Relaxed structures: NaBGeO4

In NaBGeO4, one Na atom in 8 was replaced by Zn or Pb. All runs used one cell of 56 atoms, in which the atoms and the lattice relaxed.

NaBGeO4 (I-4), relaxed in r2SCAN:
{"group": "I-4", "cell": {"a": 4.81, "c": 6.891}, "sites": [["B", "2d", 0, 0.5, 0.75], ["Ge", "2b", 0, 0, 0.5], ["Na", "2a", 0, 0, 0], ["O", "8g", 0.1333, 0.7224, 0.6353]]}

NaBGeO4 (I-4), relaxed in PBEsol:
{"group": "I-4", "cell": {"a": 4.823, "c": 6.904}, "sites": [["B", "2d", 0, 0.5, 0.75], ["Ge", "2b", 0, 0, 0.5], ["Na", "2a", 0, 0, 0], ["O", "8g", 0.1345, 0.7218, 0.6358]]}

Zn substituting for Na in NaBGeO4 (I-4), 1 in 8, relaxed in r2SCAN:
{"group": "I-4", "cell": {"a": 9.588, "c": 13.838}, "sites": [["B", "8g", 0.0031, 0.7471, 0.377], ["B", "8g", 0.0054, 0.2476, 0.8723], ["Ge", "2c", 0, 0.5, 0.25], ["Ge", "2d", 0, 0.5, 0.75], ["Ge", "4e", 0, 0, 0.2562], ["Ge", "8g", 0.2442, 0.7485, 0.0006], ["Na", "2b", 0, 0, 0.5], ["Na", "4f", 0, 0.5, 0.5132], ["Na", "8g", 0.2474, 0.2481, 0.2514], ["O", "8g", 0.0667, 0.1396, 0.8111], ["O", "8g", 0.0674, 0.1393, 0.3233], ["O", "8g", 0.0677, 0.6392, 0.8203], ["O", "8g", 0.0684, 0.6394, 0.3165], ["O", "8g", 0.101, 0.8241, 0.9359], ["O", "8g", 0.1056, 0.3229, 0.4355], ["O", "8g", 0.1157, 0.8151, 0.4326], ["O", "8g", 0.1185, 0.3134, 0.9269], ["Zn", "2a", 0, 0, 0]]}

Zn substituting for Na in NaBGeO4 (I-4), 1 in 8, relaxed in PBEsol:
{"group": "I-4", "cell": {"a": 9.602, "c": 13.86}, "sites": [["B", "8g", 0.0036, 0.7472, 0.3768], ["B", "8g", 0.0065, 0.2469, 0.8728], ["Ge", "2c", 0, 0.5, 0.25], ["Ge", "2d", 0, 0.5, 0.75], ["Ge", "4e", 0, 0, 0.2562], ["Ge", "8g", 0.2437, 0.7481, 0.0007], ["Na", "2b", 0, 0, 0.5], ["Na", "4f", 0, 0.5, 0.5135], ["Na", "8g", 0.2476, 0.2481, 0.252], ["O", "8g", 0.0683, 0.1395, 0.3237], ["O", "8g", 0.0684, 0.6411, 0.821], ["O", "8g", 0.0686, 0.1383, 0.8124], ["O", "8g", 0.0696, 0.6398, 0.3165], ["O", "8g", 0.098, 0.8262, 0.9377], ["O", "8g", 0.1044, 0.3238, 0.4353], ["O", "8g", 0.1165, 0.8163, 0.4316], ["O", "8g", 0.1195, 0.3147, 0.9262], ["Zn", "2a", 0, 0, 0]]}

Pb substituting for Na in NaBGeO4 (I-4), 1 in 8, relaxed in r2SCAN:
{"group": "I-4", "cell": {"a": 9.725, "c": 13.901}, "sites": [["B", "8g", 0.0051, 0.7458, 0.8737], ["B", "8g", 0.0052, 0.2495, 0.374], ["Ge", "2c", 0, 0.5, 0.25], ["Ge", "2d", 0, 0.5, 0.75], ["Ge", "4e", 0, 0, 0.2492], ["Ge", "8g", 0.2404, 0.7488, 0.5011], ["Na", "2b", 0, 0, 0.5], ["Na", "4f", 0, 0.5, 0.0137], ["Na", "8g", 0.2458, 0.7505, 0.2522], ["O", "8g", 0.0622, 0.6384, 0.3195], ["O", "8g", 0.0633, 0.1386, 0.8218], ["O", "8g", 0.0658, 0.6396, 0.814], ["O", "8g", 0.0665, 0.14, 0.3141], ["O", "8g", 0.0994, 0.3158, 0.9379], ["O", "8g", 0.1019, 0.815, 0.4348], ["O", "8g", 0.1195, 0.3127, 0.4288], ["O", "8g", 0.1248, 0.8094, 0.9254], ["Pb", "2a", 0, 0, 0]]}

Pb substituting for Na in NaBGeO4 (I-4), 1 in 8, relaxed in PBEsol:
{"group": "I-4", "cell": {"a": 9.748, "c": 13.912}, "sites": [["B", "8g", 0.0042, 0.7458, 0.8742], ["B", "8g", 0.0047, 0.2491, 0.3736], ["Ge", "2c", 0, 0.5, 0.25], ["Ge", "2d", 0, 0.5, 0.75], ["Ge", "4e", 0, 0, 0.2485], ["Ge", "8g", 0.2404, 0.7494, 0.5012], ["Na", "2b", 0, 0, 0.5], ["Na", "4f", 0, 0.5, 0.0135], ["Na", "8g", 0.2459, 0.7508, 0.2517], ["O", "8g", 0.0635, 0.639, 0.3195], ["O", "8g", 0.0648, 0.1381, 0.8234], ["O", "8g", 0.066, 0.6407, 0.814], ["O", "8g", 0.0674, 0.1401, 0.3139], ["O", "8g", 0.1001, 0.3177, 0.9374], ["O", "8g", 0.1026, 0.8168, 0.4335], ["O", "8g", 0.1181, 0.3131, 0.4285], ["O", "8g", 0.1234, 0.8099, 0.926], ["Pb", "2a", 0, 0, 0]]}
